Relaxed crystal structures

CrMnCoSi (F-43m), relaxed in r2SCAN:
{"group": "F-43m", "cell": {"a": 5.633}, "sites": [["Mn", "4a", 0, 0, 0], ["Cr", "4c", 0.25, 0.25, 0.25], ["Co", "4b", 0.5, 0.5, 0.5], ["Si", "4d", 0.75, 0.75, 0.75]]}
